Relaxed surfaces of CuNdTe2 (P21/c)

Miller indices refer to the conventional cell with roughly a = 7.2 Å, b = 8.0 Å, c = 7.6 Å, beta = 95.5°. A slab's termination, or an adsorbate's site, needn't be the most stable one. Unless it was free, the lattice is the bulk crystal's, which may come from another functional.

A (011) slab (8 Cu, 8 Nd and 16 Te atoms), relaxed in r2SCAN:
32
Lattice="7.1762 0 0 -0.7055 11.0551 0 0 0 25.4708" pbc="T T F"
Te 0.309 8.122 8.044
Te 3.752 10.005 8.15
Te 3.087 4.511 8.299
Nd 5.043 1.952 8.851
Nd 4.825 7.085 9.247
Cu 6.074 10.008 9.231
Te 0.831 1.249 9.329
Cu 1.083 6.099 9.39
Te 6.364 4.697 10.618
Nd 1.668 9.72 10.592
Nd 2.101 3.686 11.26
Te 2.594 6.841 11.541
Cu 6.777 0.613 11.567
Te 4.191 1.211 11.583
Te 5.934 8.965 11.849
Cu 0.016 6.674 12.205
Cu 6.455 4.381 13.266
Te 0.537 2.09 13.621
Te 3.877 4.214 13.93
Te 2.279 9.844 13.887
Cu -0.307 10.443 13.904
Nd 4.37 7.369 14.211
Nd 4.803 1.335 14.879
Te 0.107 6.359 14.853
Cu 5.388 4.956 16.081
Te 5.639 9.806 16.142
Cu 0.396 1.047 16.24
Nd 1.646 3.97 16.224
Nd 1.427 9.103 16.62
Te 3.384 6.544 17.172
Te 2.719 1.051 17.321
Te 6.162 2.933 17.427

A (11-1) slab (12 Cu, 12 Nd and 24 Te atoms), relaxed in r2SCAN:
48
Lattice="9.993 0 0 -4.6468 9.7021 0 0 0 28.4861" pbc="T T F"
Te 0.493 3.167 7.728
Te 4.784 2.095 8.076
Te -1.879 6.535 8.788
Te 3.394 9.634 8.762
Nd 7.548 3.309 9.029
Cu 0.368 5.282 9.033
Nd 0.292 8.961 9.464
Cu -0.045 1.475 9.616
Nd 2.641 3.284 10.087
Nd 5.354 7.62 10.139
Te 2.055 0.232 10.421
Te 1.899 6.422 10.692
Te 5.408 4.583 11.063
Cu -0.768 5.789 11.196
Cu 7.888 0.659 11.289
Te -0.837 3.075 11.711
Te 5.368 0.431 12.3
Cu 6.697 2.743 12.504
Cu 0.618 7.456 12.758
Te 4.638 8.736 12.875
Te -1.931 6.818 13.348
Te 2.684 3.351 13.518
Nd 2.189 0.274 13.582
Nd 4.792 5.672 13.963
Nd -0.146 4.485 14.523
Nd 7.105 0.181 14.904
Te 1.963 6.806 14.968
Te 6.578 3.339 15.138
Te 0.008 1.421 15.611
Cu 4.028 2.701 15.728
Cu -2.05 7.414 15.982
Te 3.926 0.024 16.186
Te 5.484 7.082 16.775
Cu -3.241 9.498 17.197
Cu 5.415 4.368 17.29
Te -0.761 5.574 17.424
Te 2.748 3.735 17.794
Te 7.238 0.223 18.065
Nd -0.708 2.537 18.347
Nd 2.006 6.873 18.399
Cu 4.691 8.682 18.87
Nd 4.355 1.196 19.022
Cu 4.279 4.875 19.453
Nd -2.901 6.848 19.457
Te 1.252 0.523 19.724
Te 6.526 3.622 19.698
Te -0.137 8.062 20.41
Te 4.153 6.99 20.758

A (001) slab (8 Cu, 8 Nd and 16 Te atoms), relaxed in r2SCAN:
32
Lattice="7.1762 0 0 0 8.0141 0 0 0 30.6786" pbc="T T F"
Te 3.331 5.61 7.816
Nd 2.512 0.141 9.325
Te 6.752 7.245 9.435
Cu 1.438 5.346 9.589
Te 0.766 2.918 9.764
Nd 5.243 4.594 10.103
Cu 6.778 1.132 11.299
Te 4.23 1.858 11.349
Te 2.999 6.283 11.698
Cu 0.396 6.717 11.85
Nd 1.978 3.57 12.934
Te 6.284 4.92 13.255
Te 0.531 0.884 13.728
Nd 4.801 7.748 13.84
Cu 6.376 2.803 14.966
Te 3.815 2.29 15.285
Te 2.655 5.724 15.394
Cu 0.095 5.211 15.713
Nd 1.669 0.266 16.839
Te 5.94 7.13 16.95
Te 0.187 3.094 17.424
Nd 4.492 4.444 17.744
Cu 6.075 1.297 18.829
Te 3.471 1.731 18.981
Te 2.241 6.157 19.33
Cu 6.869 6.882 19.379
Nd 1.228 3.42 20.576
Te 5.705 5.097 20.914
Cu 5.033 2.668 21.09
Te 6.895 0.769 21.244
Nd 3.959 7.873 21.354
Te 3.14 2.404 22.863

A (110) slab (8 Cu, 8 Nd and 16 Te atoms), relaxed in r2SCAN:
32
Lattice="7.6478 0 0 0.662 10.7371 0 0 0 26.0259" pbc="T T F"
Te 6.176 5.831 7.8
Nd 7.022 8.816 8.835
Te 4.093 0.323 8.939
Te 2.359 7.518 9.063
Nd 5.949 3.041 9.304
Cu 0.501 5.791 9.39
Te 0.278 0.619 9.573
Cu 4.698 6.519 9.84
Cu 4.072 8.996 10.552
Te 0.477 4.029 11.226
Nd 2.596 1.61 11.422
Te 4.232 4.437 11.391
Te 6.39 8.001 11.624
Cu 7.93 10.216 11.857
Nd 1.995 6.667 12.114
Te 2.754 9.623 12.868
Te 5.556 1.114 13.158
Nd 6.315 4.07 13.912
Cu 0.38 0.521 14.169
Te 1.92 2.737 14.402
Te 4.078 6.3 14.634
Nd 5.714 9.127 14.604
Te 7.833 6.708 14.8
Cu 4.238 1.742 15.474
Cu 3.612 4.218 16.186
Te 8.031 10.118 16.453
Cu 7.809 4.946 16.636
Nd 2.361 7.696 16.722
Te 5.95 3.219 16.963
Te 4.217 10.414 17.087
Nd 1.287 1.921 17.191
Te 2.134 4.906 18.226
